Relaxed point defects in Ca3Mg2As2Te2 (R-3m)

Each is one defect in a periodic cell, named by the atoms that it adds and removes. Nearby atoms may have rearranged, and its site needn't be the most stable one. Unless it was free, the lattice is the bulk crystal's, which may come from another functional.

One Te vacancy (As28Ca42Mg28Te27), relaxed in r2SCAN+rVV10:
125
Lattice="-10.9893 -3.8068 0 19.7808 -3.8068 0 -2.1979 1.2689 28.9567" pbc="T T T"
Ca -6.598 -3.802 0.014
Ca -2.192 -3.805 0.013
Ca 2.209 -3.813 0.024
Ca 6.592 -3.812 0.014
Ca 10.989 -3.794 0.024
Ca 15.375 -3.813 0.024
Ca 0 0 0.007
Te 4.421 -5.095 1.891
Te 8.793 -5.081 1.88
Te 13.158 -5.087 1.892
Te 0.004 -5.045 1.892
Te -2.194 -1.266 1.88
Te 2.193 -1.268 1.882
Te 6.594 -1.269 1.869
Ca -4.408 -2.536 3.726
Ca 4.402 -2.55 3.726
Ca 8.799 -2.529 3.726
Ca 13.187 -2.537 3.73
Ca 6.658 -6.38 3.774
Ca 10.927 -6.382 3.774
Ca -0.002 -2.465 3.774
Te -6.615 -3.814 5.583
Te -2.194 -3.786 5.583
Te 2.183 -3.789 5.585
Te 6.61 -3.823 5.583
Te 10.984 -3.827 5.585
Te 15.407 -3.801 5.585
Ca 8.794 -5.156 7.404
Ca -0.006 -5.085 7.443
Ca 4.39 -5.065 7.444
Ca 13.199 -5.077 7.443
Ca 6.593 -1.269 7.44
Ca -2.129 -1.228 7.403
Ca 2.128 -1.23 7.404
As 6.595 -6.344 9.185
As -8.791 -2.54 9.186
As -4.385 -2.534 9.18
As -0.002 -2.537 9.186
As 4.386 -2.531 9.18
As 8.79 -2.549 9.18
As 13.187 -2.538 9.19
Mg -6.59 -3.806 9.993
Mg -2.2 -3.81 9.993
Mg 2.197 -3.801 9.996
Mg 6.591 -3.804 9.992
Mg 10.984 -3.809 9.996
Mg 15.389 -3.81 9.996
Mg 0 0 10
Mg 6.593 -6.343 11.902
Mg -8.79 -2.539 11.902
Mg -4.395 -2.538 11.894
Mg -0.002 -2.539 11.902
Mg 4.395 -2.538 11.894
Mg 8.791 -2.539 11.894
Mg 13.187 -2.538 11.9
As -6.593 -3.807 12.709
As -2.199 -3.808 12.709
As 2.197 -3.806 12.71
As 6.593 -3.806 12.709
As 10.988 -3.808 12.71
As 15.386 -3.807 12.71
As 0 0 12.711
Ca -0.001 -5.076 14.467
Ca 4.396 -5.074 14.467
Ca 8.791 -5.074 14.467
Ca -6.593 -1.27 14.467
Ca -2.199 -1.27 14.468
Ca 2.199 -1.269 14.468
Ca 6.593 -1.269 14.466
As 6.594 -6.344 16.228
As -8.791 -2.538 16.228
As -4.395 -2.538 16.229
As 0 -2.538 16.228
As 4.396 -2.537 16.229
As 8.791 -2.538 16.229
As 13.187 -2.538 16.228
Mg -6.594 -3.806 17.038
Mg -2.198 -3.807 17.038
Mg 2.198 -3.807 17.038
Mg 6.593 -3.806 17.038
Mg 10.989 -3.807 17.038
Mg 15.385 -3.807 17.038
Mg 0 0 17.037
Mg 6.594 -6.345 18.939
Mg -8.791 -2.538 18.939
Mg -4.395 -2.538 18.94
Mg 0 -2.538 18.939
Mg 4.396 -2.538 18.94
Mg 8.792 -2.538 18.94
Mg 13.188 -2.538 18.939
As -6.594 -3.807 19.753
As -2.198 -3.807 19.753
As 2.198 -3.807 19.753
As 6.593 -3.807 19.753
As 10.989 -3.807 19.753
As 15.385 -3.807 19.753
As 0 0 19.752
Ca 0 -5.076 21.514
Ca 4.396 -5.076 21.513
Ca 8.791 -5.076 21.513
Ca -6.593 -1.269 21.513
Ca -2.197 -1.269 21.513
Ca 2.197 -1.269 21.513
Ca 6.594 -1.269 21.513
Te 6.594 -6.345 23.38
Te -8.791 -2.537 23.38
Te -4.395 -2.538 23.38
Te 0 -2.537 23.38
Te 4.395 -2.537 23.38
Te 8.791 -2.538 23.38
Te 13.188 -2.538 23.38
Ca -6.593 -3.807 25.244
Ca -2.197 -3.808 25.243
Ca 2.197 -3.807 25.243
Ca 6.591 -3.807 25.243
Ca 10.99 -3.806 25.243
Ca -4.394 -0.002 25.244
Ca 0.001 0.002 25.244
Te 0 -5.076 27.11
Te 4.391 -5.08 27.108
Te 8.791 -5.069 27.108
Te -6.593 -1.269 27.109
Te -2.192 -1.271 27.108
Te 2.198 -1.268 27.109
Te 6.593 -1.269 27.109
